Relaxed structures: KTa0.5Sb0.5O3/Sr0.5Pb0.5TiO3 on CaZr0.75Ti0.25O3(001)

Each layer is strained to the substrate's lattice, and an alloy is one ordered cell. In a superlattice, the layers' middles were held while the interfaces relaxed.

Bulk KTa0.5Sb0.5O3, strained in its (001) plane, started from a⁻a⁻c⁻ tilts (KTa0.5Sb0.5O3), relaxed in r2SCAN:
{"group": "I4/mmm", "cell": {"a": 5.604, "c": 7.955}, "sites": [["K", "4d", 0, 0.5, 0.25], ["O", "4e", 0, 0, 0.2499], ["O", "8h", 0.25, 0.25, 0.5], ["Sb", "2b", 0, 0, 0.5], ["Ta", "2a", 0, 0, 0]]}

Bulk Sr0.5Pb0.5TiO3, strained in its (001) plane, started from a⁻a⁻c⁻ tilts (Sr0.5Pb0.5TiO3), relaxed in r2SCAN:
{"group": "Pmma", "cell": {"a": 7.779, "b": 5.604, "c": 5.604}, "sites": [["O", "2e", 0.25, 0, 0.9752], ["O", "2f", 0.25, 0.5, 0.5232], ["O", "8l", 0.0125, 0.2473, 0.2527], ["Pb", "2f", 0.25, 0.5, 0.004], ["Sr", "2e", 0.25, 0, 0.5015], ["Ti", "2a", 0, 0, 0], ["Ti", "2d", 0, 0.5, 0.5]]}

A superlattice of the two layers (11 K, 72 O, 6 Pb, 5 Sb, 7 Sr, 6 Ta and 13 Ti atoms), relaxed in r2SCAN:
120
Lattice="5.604 0 0 0 5.604 0 -0.0017 0 47.1573" pbc="T T T"
Ta 5.555 0.001 0.049
Ti 2.701 2.804 0.08
O 0.013 0 2.012
K 2.794 0.002 1.987
O 2.796 2.803 1.993
K 5.582 2.802 1.979
Sb 0 0.001 3.996
O 1.398 1.401 3.984
O 4.202 1.4 3.977
Ta 2.8 2.803 3.973
O 1.398 4.203 3.984
O 4.202 4.205 3.978
K 2.802 0.001 5.97
O 5.601 0 5.973
K -0.001 2.802 5.97
O 2.803 2.802 5.975
Ta -0.001 0 7.955
O 1.401 1.401 7.955
O 4.202 1.401 7.955
Sb 2.801 2.802 7.955
O 1.401 4.203 7.955
O 4.202 4.203 7.955
O -0.001 0 9.943
K 2.801 0 9.944
K -0.001 2.802 9.944
O 2.801 2.802 9.945
Sb -0.001 0 11.933
O 1.4 1.401 11.933
O 4.202 1.401 11.933
Ta 2.801 2.802 11.933
O 1.4 4.203 11.933
O 4.202 4.203 11.933
K 2.801 0 13.922
O 5.603 0 13.923
K -0.001 2.802 13.922
O 2.801 2.802 13.921
Ta 0 0 15.902
O 1.398 1.4 15.905
O 4.204 1.4 15.909
Sb 2.801 2.802 15.908
O 1.398 4.204 15.905
O 4.204 4.204 15.909
O 0.007 0 17.903
K 2.8 0 17.882
K 0 2.802 17.897
O 2.794 2.801 17.886
Sb 5.6 0 19.882
O 1.42 1.379 19.919
O 4.183 1.381 19.894
Ta 2.803 2.802 19.896
O 1.418 4.223 19.917
O 4.181 4.224 19.893
O 2.83 2.803 21.83
O 5.587 5.601 21.839
K 5.58 2.807 21.943
Sr 2.766 0 21.982
Ti 5.512 0.026 23.837
O 1.471 1.37 23.801
Ti 2.696 2.812 23.847
O 1.472 4.217 23.808
O 4.208 1.359 23.872
O 4.212 4.232 23.884
Pb 5.587 2.883 25.722
Sr 2.787 0.019 25.767
O 2.722 2.79 25.771
O 0.076 5.579 25.76
O 4.133 4.217 27.638
Ti 0.075 0.029 27.723
O 4.149 1.38 27.654
Ti 2.909 2.814 27.712
O 1.384 1.36 27.791
O 1.359 4.205 27.782
Pb 0.135 2.838 29.649
Sr 2.848 0.007 29.657
O 2.847 2.807 29.658
O 5.47 5.582 29.659
O 1.414 1.386 31.5
O 1.415 4.219 31.505
Ti -0.002 0 31.6
Ti 2.8 2.802 31.6
O 4.185 1.385 31.695
O 4.186 4.218 31.701
O 0.138 0.004 33.545
Sr 2.792 0.001 33.545
O 2.669 2.798 33.545
Pb 5.58 2.803 33.545
O 4.185 1.385 35.395
O 4.186 4.218 35.389
Ti -0.002 0 35.49
Ti 2.8 2.802 35.49
O 1.414 1.386 35.59
O 1.415 4.219 35.584
Pb 0.021 2.801 37.434
O 2.931 2.806 37.434
Sr 2.808 5.603 37.434
O 5.463 5.6 37.434
O 1.47 1.38 39.3
O 1.466 4.222 39.305
O 4.237 1.383 39.445
Ti 2.685 2.802 39.374
Ti 5.505 5.603 39.375
O 4.232 4.226 39.452
O 0.105 0.004 41.322
Sr 2.709 0.001 41.318
O 2.862 2.799 41.32
Pb 5.35 2.797 41.321
O 4.25 1.379 43.239
O 4.248 4.223 43.237
Ti 5.522 5.603 43.231
O 1.478 1.371 43.293
Ti 2.638 2.804 43.295
O 1.478 4.236 43.29
Sr 2.733 0.002 45.208
O 2.918 2.803 45.207
Pb 5.371 2.802 45.19
O 0.019 5.6 45.215
O 1.452 1.389 47.115
O 4.226 1.401 47.121
O 1.449 4.21 47.117
O 4.222 4.204 47.12
